Relaxed crystal structures

Pt2Cu7 (Fmmm), relaxed in r2SCAN:
{"group": "Fmmm", "cell": {"a": 4.555, "b": 8.276, "c": 11.836}, "sites": [["Pt", "8i", 0, 0, 0.3802], ["Cu", "4a", 0, 0, 0], ["Cu", "8e", 0.25, 0.25, 0], ["Cu", "16m", 0, 0.1509, 0.1804]]}

Pt6Cu5In (P2/m), relaxed in r2SCAN:
{"group": "P2/m", "cell": {"a": 4.561, "b": 5.614, "c": 6.646, "beta": 95.3}, "sites": [["Pt", "2i", 0, 0.2419, 0], ["Pt", "4o", 0.3251, 0.2457, 0.6586], ["Cu", "1d", 0.5, 0, 0], ["Cu", "2m", 0.173, 0, 0.3286], ["Cu", "2n", 0.1642, 0.5, 0.3365], ["In", "1e", 0.5, 0.5, 0]]}

Pt6Cu5In (C2/m), relaxed in r2SCAN:
{"group": "C2/m", "cell": {"a": 8.787, "b": 8.278, "c": 4.774, "beta": 100.21}, "sites": [["In", "2a", 0, 0, 0], ["Cu", "4g", 0, 0.3423, 0], ["Cu", "2d", 0, 0.5, 0.5], ["Cu", "4h", 0, 0.1772, 0.5], ["Pt", "4i", 0.2522, 0, 0.7422], ["Pt", "8j", 0.2531, 0.169, 0.2513]]}

Pt5Cu6 (P1), relaxed in r2SCAN:
{"group": "P1", "cell": {"a": 4.574, "b": 5.981, "c": 6.02, "alpha": 107.78, "beta": 105.02, "gamma": 97.76}, "sites": [["Pt", "1a", 0, 0, 0], ["Pt", "1a", 0.0846, 0.8249, 0.3728], ["Pt", "1a", 0.2822, 0.4745, 0.0945], ["Pt", "1a", 0.379, 0.2951, 0.4688], ["Pt", "1a", 0.4662, 0.1043, 0.8255], ["Cu", "1a", 0.1835, 0.6458, 0.7309], ["Cu", "1a", 0.5517, 0.9223, 0.19], ["Cu", "1a", 0.641, 0.7377, 0.5524], ["Cu", "1a", 0.7334, 0.5591, 0.9137], ["Cu", "1a", 0.8271, 0.3758, 0.2829], ["Cu", "1a", 0.9155, 0.197, 0.6428]]}

Pt5Cu6 (R-3m), relaxed in r2SCAN:
{"group": "R-3m", "cell": {"a": 2.708, "c": 69.926}, "sites": [["Pt", "3a", 0, 0, 0], ["Cu", "6c", 0, 0, 0.0916], ["Cu", "6c", 0, 0, 0.1805], ["Pt", "6c", 0, 0, 0.2723], ["Cu", "6c", 0, 0, 0.3639], ["Pt", "6c", 0, 0, 0.4555]]}

CaPtCu4 (Cmmm), relaxed in r2SCAN:
{"group": "Cmmm", "cell": {"a": 4.937, "b": 9.212, "c": 4.021}, "sites": [["Ca", "2a", 0, 0, 0], ["Pt", "2c", 0.5, 0, 0.5], ["Cu", "4f", 0.25, 0.25, 0.5], ["Cu", "4i", 0, 0.324, 0]]}
